Relaxed structures: Pbcm PbO(100) on I-42d SiO2(100)

4 cells of PbO(100) on 3 of SiO2(100), with [001] along [010]; the film is strained by +3.4% and −0.5% in the plane and −0.5% along its normal. The learned potential PET-MAD placed the film on the substrate, for up to three pairs of terminations. DFT then relaxed up to 6 Å on each side of the interface, with the rest of the substrate held and the rest of the film rigid, and the same atoms of each slab alone.

The interface (160 O, 64 Pb and 48 Si atoms), relaxed in r2SCAN+rVV10:
272
Lattice="4.8856 0 0 0 21.8942 0 0 0 56" pbc="T T F"
O 4.088 0.757 7.056
O 4.088 8.055 7.056
O 4.088 15.353 7.056
O 1.067 2.741 7.73
O 1.067 10.04 7.73
O 1.067 17.338 7.73
Si 4.718 1.635 8.114
Si 4.718 8.933 8.114
Si 4.718 16.231 8.114
Si 2.17 3.279 8.694
Si 2.17 10.577 8.694
Si 2.17 17.875 8.694
O 3.626 2.753 8.843
O 3.626 10.051 8.843
O 3.626 17.349 8.843
O 0.542 1.015 9.492
O 1.863 4.591 9.513
O 0.542 8.313 9.492
O 1.863 11.889 9.513
O 0.542 15.612 9.492
O 1.863 19.187 9.513
O 3.744 6.358 10.171
O 3.744 13.656 10.171
O 3.744 20.954 10.171
Si 0.041 0.047 10.678
Si 2.49 5.525 10.723
Si 0.041 7.345 10.678
Si 2.49 12.823 10.723
Si 0.041 14.643 10.678
Si 2.49 20.121 10.723
O 1.292 6.47 11.213
O 1.292 13.769 11.213
O 1.292 21.067 11.213
O 4.358 0.913 11.919
O 2.968 4.554 11.911
O 4.358 8.211 11.919
O 2.968 11.852 11.911
O 4.358 15.509 11.919
O 2.968 19.15 11.911
O 1.221 2.737 12.617
O 1.221 10.035 12.617
O 1.221 17.333 12.617
Si 0 1.825 13.144
Si 2.443 3.649 13.144
Si 0 9.123 13.144
Si 2.443 10.947 13.144
Si 0 16.421 13.144
Si 2.443 18.245 13.144
O 3.664 2.737 13.671
O 3.664 10.035 13.671
O 3.664 17.333 13.671
O 0.527 0.912 14.366
O 1.916 4.561 14.366
O 0.527 8.21 14.366
O 1.916 11.859 14.366
O 0.527 15.508 14.366
O 1.916 19.157 14.366
O 3.664 6.386 15.06
O 3.664 13.684 15.06
O 3.664 20.982 15.06
Si 0 0 15.587
Si 2.443 5.474 15.587
Si 0 7.298 15.587
Si 2.443 12.772 15.587
Si 0 14.596 15.587
Si 2.443 20.07 15.587
O 1.221 6.386 16.114
O 1.221 13.684 16.114
O 1.221 20.982 16.114
O 4.359 0.912 16.809
O 2.97 4.561 16.809
O 4.359 8.21 16.809
O 2.97 11.859 16.809
O 4.359 15.508 16.809
O 2.97 19.157 16.809
O 1.221 2.737 17.503
O 1.221 10.035 17.503
O 1.221 17.333 17.503
Si 0 1.825 18.03
Si 2.443 3.649 18.03
Si 0 9.123 18.03
Si 2.443 10.947 18.03
Si 0 16.421 18.03
Si 2.443 18.245 18.03
O 3.664 2.737 18.557
O 3.664 10.035 18.557
O 3.664 17.333 18.557
O 0.527 0.912 19.251
O 1.916 4.561 19.251
O 0.527 8.21 19.251
O 1.916 11.859 19.251
O 0.527 15.508 19.251
O 1.916 19.157 19.251
O 3.664 6.386 19.946
O 3.664 13.684 19.946
O 3.664 20.982 19.946
Si 0 0 20.473
Si 2.443 5.474 20.473
Si 0 7.298 20.473
Si 2.443 12.772 20.473
Si 0 14.596 20.473
Si 2.443 20.07 20.473
O 1.218 6.373 21.004
O 1.213 13.664 21.018
O 1.23 21.001 20.983
O 2.991 11.738 21.625
O 4.389 15.587 21.641
O 2.869 4.498 21.671
O 4.487 8.209 21.72
O 2.876 19.104 21.665
O 4.421 0.917 21.752
O 1.849 9.575 22.479
O 0.692 17.727 22.475
O 0.659 3.154 22.575
Si 2.11 3.753 22.881
Si 0.455 8.901 22.911
Si 2.915 10.729 22.891
Si 4.511 16.6 22.896
Si 2.098 18.401 22.904
Si 4.542 1.932 23.011
O 3.098 2.594 23.345
O 3.088 17.206 23.33
O 4.324 10.061 23.373
O 3.461 13.76 23.413
O 0.885 7.713 23.948
O 1.908 5.005 23.997
O 1.778 19.519 23.984
O 2.442 11.484 24.247
O 0.077 15.79 24.245
O 0.197 1.285 24.393
Si 2.506 13.063 24.572
Si 4.52 14.287 24.584
Si 0.944 6.286 24.671
O 4.33 5.788 24.823
O 0.987 13.465 24.767
O 3.196 21.509 24.906
Si 2.212 20.247 25.372
Si 4.565 0.187 25.49
Si 3.045 5.096 25.546
O 3.475 13.72 25.753
O 0.834 21.053 25.826
O 1.946 6.282 25.948
O 3.18 3.684 26.109
O 2.839 19.328 26.45
Pb 4.154 0.991 28.223
Pb 1.621 3.567 28.39
Pb 4.061 11.809 28.428
Pb 4.012 17.278 28.427
Pb 4.113 6.343 28.5
Pb 1.641 8.926 28.472
Pb 1.614 14.415 28.474
Pb 1.617 19.829 28.578
O 1.407 1.298 28.724
O 3.805 2.985 28.963
O 3.836 8.468 29.041
O 1.384 12.209 28.99
O 3.805 13.934 29.046
O 1.382 17.634 29.035
O 1.392 6.749 29.07
O 3.788 19.347 29.215
O 3.846 0.303 30.21
O 1.4 4.005 30.612
O 3.841 5.703 30.58
O 1.397 9.485 30.589
O 3.831 11.207 30.569
O 1.378 14.913 30.622
O 3.804 16.64 30.606
O 1.428 20.524 30.861
Pb 1.677 0.788 30.957
Pb 4.085 3.542 31.142
Pb 1.626 11.68 31.127
Pb 1.642 6.158 31.194
Pb 4.078 9.082 31.177
Pb 4.046 14.51 31.181
Pb 1.612 17.093 31.155
Pb 4.063 20.07 31.23
Pb 4.101 0.803 34.325
Pb 1.658 3.373 34.324
Pb 4.101 6.276 34.325
Pb 1.658 8.847 34.324
Pb 4.101 11.75 34.325
Pb 1.658 14.32 34.324
Pb 4.101 17.224 34.325
Pb 1.658 19.794 34.324
O 1.66 1.201 34.872
O 4.104 2.974 34.878
O 1.66 6.675 34.872
O 4.104 8.448 34.878
O 1.66 12.148 34.872
O 4.104 13.921 34.878
O 1.66 17.622 34.872
O 4.104 19.395 34.878
O 4.103 0.235 36.475
O 1.661 3.938 36.477
O 4.103 5.709 36.475
O 1.661 9.412 36.477
O 4.103 11.183 36.475
O 1.661 14.885 36.477
O 4.103 16.656 36.475
O 1.661 20.359 36.477
Pb 1.658 0.639 37.024
Pb 4.101 3.537 37.03
Pb 1.658 6.112 37.024
Pb 4.101 9.011 37.03
Pb 1.658 11.586 37.024
Pb 4.101 14.484 37.03
Pb 1.658 17.059 37.024
Pb 4.101 19.958 37.03
Pb 4.101 0.803 40.209
Pb 1.658 3.373 40.207
Pb 4.101 6.276 40.209
Pb 1.658 8.847 40.207
Pb 4.101 11.75 40.209
Pb 1.658 14.32 40.207
Pb 4.101 17.224 40.209
Pb 1.658 19.794 40.207
O 1.66 1.201 40.755
O 4.104 2.974 40.761
O 1.66 6.675 40.755
O 4.104 8.448 40.761
O 1.66 12.148 40.755
O 4.104 13.921 40.761
O 1.66 17.622 40.755
O 4.104 19.395 40.761
O 4.103 0.235 42.358
O 1.661 3.938 42.36
O 4.103 5.709 42.358
O 1.661 9.412 42.36
O 4.103 11.183 42.358
O 1.661 14.885 42.36
O 4.103 16.656 42.358
O 1.661 20.359 42.36
Pb 1.658 0.639 42.907
Pb 4.101 3.537 42.913
Pb 1.658 6.112 42.907
Pb 4.101 9.011 42.913
Pb 1.658 11.586 42.907
Pb 4.101 14.484 42.913
Pb 1.658 17.059 42.907
Pb 4.101 19.958 42.913
Pb 4.132 0.777 46.137
Pb 1.688 3.359 46.132
Pb 4.132 6.251 46.137
Pb 1.688 8.833 46.132
Pb 4.132 11.724 46.137
Pb 1.688 14.307 46.132
Pb 4.132 17.198 46.137
Pb 1.688 19.78 46.132
O 1.66 1.174 46.668
O 4.101 2.966 46.669
O 1.66 6.647 46.668
O 4.101 8.439 46.669
O 1.66 12.121 46.668
O 4.101 13.913 46.669
O 1.66 17.594 46.668
O 4.101 19.386 46.669
O 4.113 0.229 48.288
O 1.672 3.904 48.286
O 4.113 5.702 48.288
O 1.672 9.378 48.286
O 4.113 11.176 48.288
O 1.672 14.851 48.286
O 4.113 16.649 48.288
O 1.672 20.325 48.286
Pb 1.675 0.62 48.818
Pb 4.117 3.512 48.819
Pb 1.675 6.094 48.818
Pb 4.117 8.986 48.819
Pb 1.675 11.568 48.818
Pb 4.117 14.459 48.819
Pb 1.675 17.041 48.818
Pb 4.117 19.933 48.819

The strained slab of Pbcm PbO(100) alone (64 O and 64 Pb atoms), relaxed in r2SCAN+rVV10:
128
Lattice="4.8856 0 0 0 21.8942 0 0 0 33.6" pbc="T T F"
Pb 3.958 0.549 6.601
Pb 1.516 3.142 6.599
Pb 3.958 6.023 6.6
Pb 1.515 8.616 6.6
Pb 3.958 11.497 6.602
Pb 1.515 14.089 6.601
Pb 3.956 16.97 6.603
Pb 1.515 19.562 6.601
O 1.752 0.978 7.17
O 4.196 2.715 7.17
O 1.752 6.45 7.17
O 4.195 8.189 7.17
O 1.752 11.924 7.172
O 4.195 13.662 7.173
O 1.75 17.397 7.172
O 4.195 19.135 7.172
O 1.749 3.715 8.726
O 4.193 5.448 8.726
O 1.749 9.188 8.727
O 4.192 10.923 8.728
O 1.749 14.662 8.729
O 4.192 16.395 8.729
O 1.749 20.135 8.728
O 4.193 21.869 8.728
Pb 1.519 0.406 9.3
Pb 3.96 3.285 9.3
Pb 1.518 5.88 9.3
Pb 3.961 8.759 9.3
Pb 1.518 11.353 9.302
Pb 3.96 14.232 9.303
Pb 1.518 16.827 9.303
Pb 3.961 19.706 9.302
Pb 4.027 0.592 12.522
Pb 1.583 3.162 12.52
Pb 4.027 6.065 12.522
Pb 1.583 8.635 12.52
Pb 4.027 11.539 12.522
Pb 1.583 14.109 12.52
Pb 4.027 17.012 12.522
Pb 1.583 19.582 12.52
O 1.585 0.99 13.069
O 4.029 2.763 13.074
O 1.585 6.463 13.069
O 4.029 8.236 13.074
O 1.585 11.937 13.069
O 4.029 13.71 13.074
O 1.585 17.41 13.069
O 4.029 19.183 13.074
O 4.028 0.024 14.672
O 1.586 3.727 14.674
O 4.028 5.498 14.672
O 1.586 9.2 14.674
O 4.028 10.971 14.672
O 1.586 14.674 14.674
O 4.028 16.445 14.672
O 1.586 20.148 14.674
Pb 1.584 0.427 15.22
Pb 4.026 3.326 15.226
Pb 1.584 5.901 15.22
Pb 4.026 8.799 15.226
Pb 1.584 11.374 15.22
Pb 4.026 14.273 15.226
Pb 1.584 16.848 15.22
Pb 4.026 19.747 15.226
Pb 4.027 0.592 18.405
Pb 1.583 3.162 18.403
Pb 4.027 6.065 18.405
Pb 1.583 8.635 18.403
Pb 4.027 11.539 18.405
Pb 1.583 14.109 18.403
Pb 4.027 17.012 18.405
Pb 1.583 19.582 18.403
O 1.585 0.99 18.952
O 4.029 2.763 18.957
O 1.585 6.463 18.952
O 4.029 8.236 18.957
O 1.585 11.937 18.952
O 4.029 13.71 18.957
O 1.585 17.41 18.952
O 4.029 19.183 18.957
O 4.028 0.024 20.555
O 1.586 3.727 20.557
O 4.028 5.498 20.555
O 1.586 9.2 20.557
O 4.028 10.971 20.555
O 1.586 14.674 20.557
O 4.028 16.445 20.555
O 1.586 20.148 20.557
Pb 1.584 0.427 21.104
Pb 4.026 3.326 21.109
Pb 1.584 5.901 21.104
Pb 4.026 8.799 21.109
Pb 1.584 11.374 21.104
Pb 4.026 14.273 21.109
Pb 1.584 16.848 21.104
Pb 4.026 19.747 21.109
Pb 4.058 0.566 24.333
Pb 1.613 3.148 24.328
Pb 4.058 6.04 24.333
Pb 1.613 8.622 24.328
Pb 4.058 11.513 24.333
Pb 1.613 14.095 24.328
Pb 4.058 16.987 24.333
Pb 1.613 19.569 24.328
O 1.585 0.962 24.865
O 4.027 2.754 24.865
O 1.585 6.436 24.865
O 4.027 8.228 24.865
O 1.585 11.91 24.865
O 4.027 13.701 24.865
O 1.585 17.383 24.865
O 4.027 19.175 24.865
O 4.038 0.017 26.485
O 1.598 3.693 26.483
O 4.038 5.491 26.485
O 1.598 9.166 26.483
O 4.038 10.964 26.485
O 1.598 14.64 26.483
O 4.038 16.438 26.485
O 1.598 20.113 26.483
Pb 1.601 0.409 27.014
Pb 4.043 3.301 27.015
Pb 1.601 5.883 27.014
Pb 4.043 8.774 27.015
Pb 1.601 11.356 27.014
Pb 4.043 14.248 27.015
Pb 1.601 16.83 27.014
Pb 4.043 19.722 27.015
